Relaxed surfaces of FeSbTe (P21/c)

Miller indices refer to the conventional cell with roughly a = 6.5 Å, b = 6.4 Å, c = 6.6 Å, beta = 115.5°. A slab's termination, or an adsorbate's site, needn't be the most stable one. Unless it was free, the lattice is the bulk crystal's, which may come from another functional.

A (100) slab (8 Fe, 8 Sb and 8 Te atoms), relaxed in r2SCAN with the first 12 atoms held:
24
Lattice="6.4097 0 0 0 6.5647 0 0 0 24.6409" pbc="T T F"
Sb 5.474 1.28 10.139
Sb 4.14 4.563 10.139
Fe 3.21 2.245 10.813
Fe 6.405 5.527 10.813
Te 0.88 3.153 11.409
Te 2.325 6.435 11.409
Te 4.085 2.599 13.232
Te 5.53 5.881 13.232
Fe 3.2 0.225 13.828
Fe 0.005 3.507 13.828
Sb 0.935 1.189 14.502
Sb 2.27 4.471 14.502
Te 4.092 0.012 7.016
Te 5.522 3.294 7.016
Fe 6.336 0.975 7.785
Fe 3.278 4.256 7.785
Sb 2.286 1.917 8.259
Sb 0.918 5.201 8.257
Sb 4.124 0.552 16.382
Sb 5.491 3.833 16.384
Fe 0.074 1.495 16.856
Fe 3.132 4.778 16.856
Te 2.318 2.457 17.625
Te 0.888 5.74 17.625

A (001) slab (8 Fe, 8 Sb and 8 Te atoms), relaxed in r2SCAN with the first 12 atoms held:
24
Lattice="6.4097 0 0 0 6.5732 0 0 0 24.7244" pbc="T T F"
Te 2.325 1.929 10.242
Sb 0.935 5.291 10.182
Fe 3.2 4.304 10.822
Fe 6.405 1.036 10.86
Te 5.53 3.411 11.44
Sb 4.14 0.049 11.5
Sb 2.27 4.058 13.224
Te 0.88 0.696 13.284
Fe 0.005 3.071 13.864
Fe 3.21 6.376 13.902
Te 4.085 2.178 14.482
Sb 5.474 5.389 14.542
Te 0.868 3.215 7.003
Sb 2.194 0.006 7.075
Fe 3.123 2.275 7.847
Fe 0.037 5.516 7.806
Te 4.059 4.663 8.248
Sb 5.518 1.32 8.274
Sb 0.892 2.787 16.45
Te 2.351 6.017 16.476
Fe 3.286 1.832 16.878
Fe 6.372 5.164 16.918
Sb 4.216 4.101 17.649
Te 5.541 0.893 17.721
